Relaxed point defects in Ta5Al3C (P63/mcm)

Each is one defect in a periodic cell, named by the atoms that it adds and removes. Nearby atoms may have rearranged, and its site needn't be the most stable one. Unless it was free, the lattice is the bulk crystal's, which may come from another functional.

One interstitial H atom (Al12C4HTa20), relaxed in r2SCAN with the lattice free:
37
Lattice="3.8913 6.7303 -0.0026 -3.8829 6.7255 -0.0051 0.0036 -0.0063 10.6361" pbc="T T T"
Ta 0 4.475 0.022
C -3.86 6.718 0.02
Ta 0.032 8.94 0.019
Ta -2.058 6.715 1.345
Al -2.276 9.467 1.335
Ta -0.88 11.884 1.347
Ta -0.885 1.555 1.356
Al -2.288 3.963 1.35
Al 0.732 6.71 1.357
Ta 0.012 4.47 2.675
C -3.864 6.716 2.673
Ta 0.017 8.957 2.673
Al -1.577 2.731 4
Ta -2.961 5.151 3.994
Al -0.687 6.715 4.01
Ta 2.104 6.716 3.998
Ta -2.962 8.28 4
Al -1.571 10.699 3.989
Ta 0.01 4.457 5.329
C -3.86 6.718 5.325
Ta 0.01 8.977 5.326
Al 0.701 6.733 6.598
Ta -0.86 11.88 6.629
Ta -0.891 1.544 6.661
Al -2.284 3.96 6.66
Ta -2.065 6.711 6.663
Al -2.28 9.458 6.665
Ta 0.001 4.459 7.993
H 1.661 5.417 7.993
C -3.87 6.708 7.991
Ta 0.02 8.954 7.991
Al -1.574 2.73 9.326
Ta -2.969 5.144 9.326
Al -0.693 6.71 9.316
Ta -2.965 8.269 9.318
Ta 2.115 6.729 9.352
Al -1.563 10.655 9.383

One interstitial F atom (Al24C8FTa40), relaxed in r2SCAN with the lattice free:
73
Lattice="-3.9089 6.738 5.3356 3.9046 -6.7371 5.3312 11.6792 6.7139 -0.004" pbc="T T T"
Ta 1.813 -0.028 1.335
Ta -0.884 1.542 1.292
Al 5.496 3.955 1.322
Ta 10.777 5.091 1.266
Al 8.503 6.707 1.292
Al 1.6 2.731 1.361
C 0.048 -0.04 2.631
Ta 3.915 2.213 2.664
Ta 11.645 2.262 2.698
Ta 7.785 4.49 2.672
C 3.887 6.718 2.664
Ta 7.768 8.946 2.66
Ta 9.951 6.62 3.796
Al -1.583 2.782 3.85
Al 2.317 -3.998 4.016
Al 6.224 -2.776 3.989
Ta 8.699 -1.593 3.987
Al 3.188 -0.029 3.99
Ta 5.985 -0.02 4.006
Al 10.981 -0.04 4.006
Ta 0.886 1.535 4.032
Ta 8.687 1.522 3.999
Al 6.208 2.743 4.01
Al 2.31 3.949 4.001
Al 10.074 3.946 4.034
Ta 12.597 5.116 3.992
Ta 4.786 5.154 3.992
Ta 2.091 6.708 3.997
Al 7.04 6.714 3.969
Ta 4.779 8.297 4.001
Ta 3.931 -2.266 5.326
C 7.795 -0.029 5.332
Ta 3.906 2.21 5.328
Ta 11.692 2.216 5.335
Ta -0.011 4.424 5.326
Ta 7.789 4.504 5.345
C 3.892 6.72 5.333
C 11.665 6.689 5.335
Ta -0.018 8.957 5.342
Ta 7.623 9.034 5.331
Ta 3.909 11.178 5.336
C 7.777 13.42 5.324
F 9.293 7.696 5.542
Al 4.637 -0.014 6.649
Al 5.475 3.96 6.638
Ta 10.824 5.14 6.648
Ta 5.704 6.722 6.63
Al 1.627 -2.777 6.669
Ta 6.902 -1.592 6.663
Ta 1.859 -0.018 6.656
Ta 9.594 -0.027 6.661
Ta 6.889 1.541 6.669
Al 1.645 2.747 6.672
Al 9.377 2.734 6.65
Ta 2.996 5.158 6.674
Al 0.699 6.695 6.652
Ta 2.968 8.257 6.677
Al 5.418 9.455 6.738
Al 9.379 10.661 6.683
Ta -0.738 1.556 6.806
Al 8.428 6.675 6.891
Ta 3.936 -2.23 7.982
C 0.078 -0.027 8.019
Ta 3.918 2.214 8.002
Ta 0.01 4.449 7.998
Ta 7.736 4.41 8.011
C 3.886 6.705 8.001
Al 10.068 3.994 9.229
Al 3.202 -0.031 9.35
Ta 12.585 5.137 9.328
Ta 9.877 6.721 9.334
Ta 0.93 1.552 9.38
Al 6.18 2.716 9.377

One interstitial B atom (Al24BC8Ta40), relaxed in r2SCAN with the lattice free:
73
Lattice="-3.9004 6.7214 5.3451 3.8807 -6.7233 5.3334 11.6662 6.7192 -0.0222" pbc="T T T"
Ta 3.9 2.235 -0.001
Ta 1.832 -0.012 1.344
Ta -0.897 1.559 1.308
Al 1.588 2.734 1.313
Al 5.482 3.961 1.343
Ta 10.77 5.169 1.266
Al 8.479 6.717 1.326
C 0.047 0.009 2.643
C 7.804 -0.014 2.679
Ta 3.865 2.236 2.668
Ta 0.03 4.477 2.676
Ta 7.775 4.461 2.667
C 3.848 6.705 2.701
Ta 7.786 8.972 2.655
Ta 9.922 6.712 3.882
Al 2.303 -3.977 3.99
Al 6.176 -2.764 4.003
Ta 0.921 -1.553 4.012
Ta 8.629 -1.58 4.028
Al 3.184 -0.003 4.001
Ta 5.962 -0.013 4.008
Ta 0.917 1.574 3.997
Ta 8.626 1.571 4.023
Al 6.155 2.727 3.974
Al -1.586 2.752 4.001
Al 2.307 3.979 4.032
Al 10.093 3.962 3.951
Ta 4.792 5.154 4.037
Ta 2.063 6.726 4
Al 7.083 6.716 3.996
Ta 4.791 8.264 4.057
Al 10.812 -0.011 4.433
Ta 3.887 -2.24 5.333
C 0.039 -0.004 5.319
Ta 3.889 2.231 5.345
Ta 7.76 4.403 5.301
Ta -0.005 4.479 5.346
Ta 7.74 9.03 5.295
C 7.737 -0.006 5.358
Ta 11.683 2.306 5.355
C 3.906 6.722 5.36
Ta 3.922 11.124 5.372
Al 8.63 6.72 6.222
Ta 10.816 5.139 6.632
Al 1.621 -2.737 6.704
Ta 6.859 -1.584 6.681
Ta 1.815 0.004 6.67
Al 4.592 -0.007 6.677
Ta 6.855 1.544 6.666
Ta -0.853 1.57 6.65
Al 9.349 2.748 6.705
Al 1.6 2.754 6.675
Al 5.473 3.967 6.688
Ta 2.995 5.174 6.68
Al 0.717 6.721 6.686
Ta 5.78 6.708 6.743
Ta 2.997 8.261 6.684
Al 5.49 9.444 6.73
Al 9.358 10.679 6.674
Ta 9.521 -0.002 6.773
Ta 3.885 2.233 8.015
Ta -0.009 4.479 8.008
Ta 7.759 4.57 8.001
B 7.771 6.715 8
C 11.638 6.723 7.977
Ta 7.783 8.861 7.999
Ta 0.878 -1.549 9.339
Al 3.159 -0.01 9.337
Ta 0.881 1.538 9.343
Al 6.184 2.752 9.327
Al 10.052 3.987 9.271
Ta 9.762 6.723 9.258
C 11.636 6.708 10.64

One interstitial O atom (Al24C8OTa40), relaxed in r2SCAN with the lattice free:
73
Lattice="-3.8685 6.731 5.3259 3.8655 -6.7369 5.3308 11.6585 6.7672 -0.0067" pbc="T T T"
Ta 3.894 2.251 0.005
Ta 7.782 4.504 0.005
Ta 10.764 5.242 1.224
Ta 1.807 0.01 1.33
Ta -0.892 1.58 1.332
Al 1.595 2.759 1.328
Al 5.478 3.986 1.323
Al 8.476 6.785 1.271
C 0.002 0.03 2.642
Ta 3.873 -2.248 2.673
Ta 3.897 2.262 2.67
Ta 0.006 4.492 2.663
Ta 7.742 4.537 2.659
C 3.896 6.721 2.685
Ta 7.835 8.965 2.701
Al 10.117 4.081 3.696
Ta 8.618 1.5 3.947
Ta 9.879 6.798 3.942
Al 6.172 -2.747 4.008
Ta 8.671 -1.575 4.001
Ta 0.904 -1.519 3.967
Al 3.172 0.011 3.984
Ta 5.943 0.005 4.008
Ta 0.914 1.591 4.001
Al -1.569 2.776 4.029
Al 6.199 2.768 4.028
Al 13.921 2.801 4.037
Al 2.306 3.991 4.01
Ta 4.787 5.174 3.998
Ta 2.089 6.741 4.007
Al 10.926 0.051 4.084
Al 7.077 6.729 4.061
Ta 4.795 8.27 4.098
Ta 3.879 -2.223 5.334
C 0.027 0.045 5.32
C 7.743 -0.029 5.334
Ta 3.888 2.237 5.332
Ta 11.537 2.364 5.342
Ta 7.904 4.44 5.339
Ta 0.011 4.508 5.333
Ta 7.777 9.018 5.333
C 3.878 6.721 5.352
O 9.825 3.586 5.491
Al 5.506 3.974 6.618
Al 13.228 4.019 6.645
Ta 10.788 5.253 6.571
Al 8.504 6.747 6.595
Ta 6.85 -1.583 6.669
Ta 1.814 0.014 6.669
Al 4.593 0.006 6.685
Ta 9.534 -0.002 6.676
Ta 6.874 1.532 6.666
Ta -0.888 1.577 6.67
Al 1.598 2.765 6.662
Al -2.292 3.986 6.666
Ta 3.008 5.179 6.678
Al 0.722 6.735 6.679
Ta 5.719 6.734 6.667
Ta 2.981 8.305 6.66
Al 5.485 9.502 6.687
Al 9.28 2.657 6.978
C 0 0.019 7.993
Ta 3.896 2.261 7.996
Ta 7.721 4.577 8.031
C 3.898 6.721 7.992
Ta 7.81 8.95 7.984
Ta 0.905 -1.556 9.323
Al 3.172 0.012 9.315
Ta 0.898 1.579 9.331
Al 6.195 2.751 9.328
Al 10.064 3.999 9.277
Ta 9.853 6.763 9.302
C 0.017 0.017 10.639

One interstitial Fe atom (Al24C8FeTa40, net moment 2.4 μB), relaxed in r2SCAN with the lattice free:
73
Lattice="-3.8796 6.7351 5.3632 3.9051 -6.7337 5.3794 11.6571 6.7226 0.0286" pbc="T T T"
Ta 7.762 4.47 0.036
Ta -0.862 1.571 1.337
Ta 1.827 -0.001 1.35
Al 1.665 2.726 1.409
Ta 10.805 5.157 1.362
Al 8.525 6.727 1.368
Al 5.492 3.915 1.515
C 5.686 -0.054 2.408
Ta 4.004 -1.871 2.646
C 0.028 0.005 2.686
Ta 3.995 1.859 2.657
Ta 11.713 2.275 2.724
Ta 0.028 4.411 2.676
Ta 7.837 4.495 2.729
Ta 7.816 8.982 2.71
Fe 7.684 -0.087 2.997
Al 2.402 -3.901 3.948
Al 2.406 3.893 3.884
Ta 2.184 6.669 3.92
Al 6.26 -2.686 3.964
Ta 0.904 -1.541 4.043
Al 10.986 0.001 4.007
Ta 0.891 1.567 4.047
Al 6.248 2.725 4.023
Al 7.117 6.734 4.043
Ta 4.849 8.272 4.033
Al 10.076 9.455 4.046
Al 10.143 4.037 4.084
Ta 4.857 5.179 4.055
Ta 9.887 6.742 4.056
Ta 8.848 1.719 4.199
Ta 8.9 -1.766 4.254
Al 3.043 -0.006 4.309
Ta 5.75 0.022 4.496
C 7.873 -0.012 5.242
Ta 7.798 -4.401 5.336
Ta 0.062 4.383 5.305
Ta 3.999 -2.244 5.381
C 0.017 0.019 5.392
Ta 3.939 2.24 5.399
Ta 11.725 2.236 5.392
Ta 7.803 4.473 5.41
C -3.856 6.737 5.364
C 3.954 6.713 5.374
Ta 7.806 8.977 5.406
Al 0.69 6.729 6.16
Ta 2.929 5.122 6.505
Ta 2.954 8.265 6.576
Al 1.646 -2.739 6.692
Ta 6.936 -1.563 6.713
Ta 9.649 -0.016 6.724
Ta -0.869 1.553 6.708
Ta 6.943 1.585 6.73
Al -2.208 4 6.744
Ta 5.788 6.728 6.678
Ta 1.797 0.016 6.802
Al 1.592 2.77 6.82
Al 9.437 2.757 6.775
Al 5.496 4.014 6.786
Ta 10.808 5.168 6.775
Al 8.535 6.73 6.761
Al 5.489 9.45 6.766
Al 4.594 -0.014 6.892
C 7.882 0.004 8.003
C 0.029 -0.017 8.084
Ta 3.922 2.261 8.069
Ta 7.83 4.476 8.092
Al 3.232 -0.026 9.331
Ta 0.951 -1.583 9.424
Ta 0.967 1.543 9.447
Al 6.28 2.654 9.362
Al 10.112 3.976 9.447
Ta 9.91 6.755 9.436
